Relaxed crystal structures

KEr2CuSe4 (Cmcm), relaxed in r2SCAN:
{"group": "Cmcm", "cell": {"a": 4.066, "b": 13.864, "c": 14.189}, "sites": [["K", "4c", 0, 0.1129, 0.25], ["Er", "8f", 0, 0.3658, 0.0648], ["Cu", "4c", 0, 0.8397, 0.25], ["Se", "4a", 0, 0, 0], ["Se", "4c", 0, 0.4359, 0.25], ["Se", "8f", 0, 0.2648, 0.6111]]}

CsCuO (Cmcm), relaxed in r2SCAN:
{"group": "Cmcm", "cell": {"a": 5.975, "b": 10.514, "c": 4.981}, "sites": [["Cs", "4c", 0, 0.3134, 0.25], ["Cu", "4a", 0, 0, 0], ["O", "4c", 0, 0.8742, 0.25]]}

K5CuSb2 (R-3m), relaxed in r2SCAN:
{"group": "R-3m", "cell": {"a": 5.938, "c": 28.094}, "sites": [["K", "3a", 0, 0, 0], ["K", "6c", 0, 0, 0.1358], ["K", "6c", 0, 0, 0.2834], ["Cu", "3b", 0, 0, 0.5], ["Sb", "6c", 0, 0, 0.4118]]}

BiCuOSe (P4/nmm), relaxed in r2SCAN:
{"group": "P4/nmm", "origin": 2, "cell": {"a": 3.919, "c": 9.029}, "sites": [["Bi", "2c", 0.25, 0.25, 0.361], ["Cu", "2a", 0.75, 0.25, 0], ["O", "2b", 0.75, 0.25, 0.5], ["Se", "2c", 0.25, 0.25, 0.8279]]}

KTb2CuS4 (Cmcm), relaxed in r2SCAN:
{"group": "Cmcm", "cell": {"a": 3.959, "b": 13.493, "c": 13.708}, "sites": [["K", "4c", 0, 0.1088, 0.25], ["Tb", "8f", 0, 0.3655, 0.0629], ["Cu", "4c", 0, 0.8376, 0.25], ["S", "4a", 0, 0, 0], ["S", "4c", 0, 0.4306, 0.25], ["S", "8f", 0, 0.263, 0.6122]]}

BaNd2CuO5 (P4/mbm), relaxed in r2SCAN:
{"group": "P4/mbm", "cell": {"a": 6.718, "c": 5.823}, "sites": [["Ba", "2a", 0, 0, 0], ["Nd", "4h", 0.1725, 0.6725, 0.5], ["Cu", "2d", 0, 0.5, 0], ["O", "2b", 0, 0, 0.5], ["O", "8k", 0.3611, 0.8611, 0.2413]]}

AgCuS (Pnma), relaxed in r2SCAN:
{"group": "Pnma", "cell": {"a": 8.162, "b": 3.98, "c": 6.574}, "sites": [["Ag", "4c", 0.0132, 0.25, 0.1787], ["Cu", "4c", 0.2393, 0.25, 0.8015], ["S", "4c", 0.2273, 0.25, 0.4518]]}

NaCuO (I4/mmm), relaxed in r2SCAN:
{"group": "I4/mmm", "cell": {"a": 8.739, "c": 4.656}, "sites": [["Na", "8j", 0.1728, 0.5, 0], ["Cu", "8h", 0.1491, 0.1491, 0], ["O", "8i", 0.2953, 0, 0]]}

CsCuO (I4/mmm), relaxed in r2SCAN:
{"group": "I4/mmm", "cell": {"a": 9.738, "c": 6.192}, "sites": [["Cs", "8j", 0.201, 0.5, 0], ["Cu", "8h", 0.1316, 0.1316, 0], ["O", "8i", 0.2643, 0, 0]]}
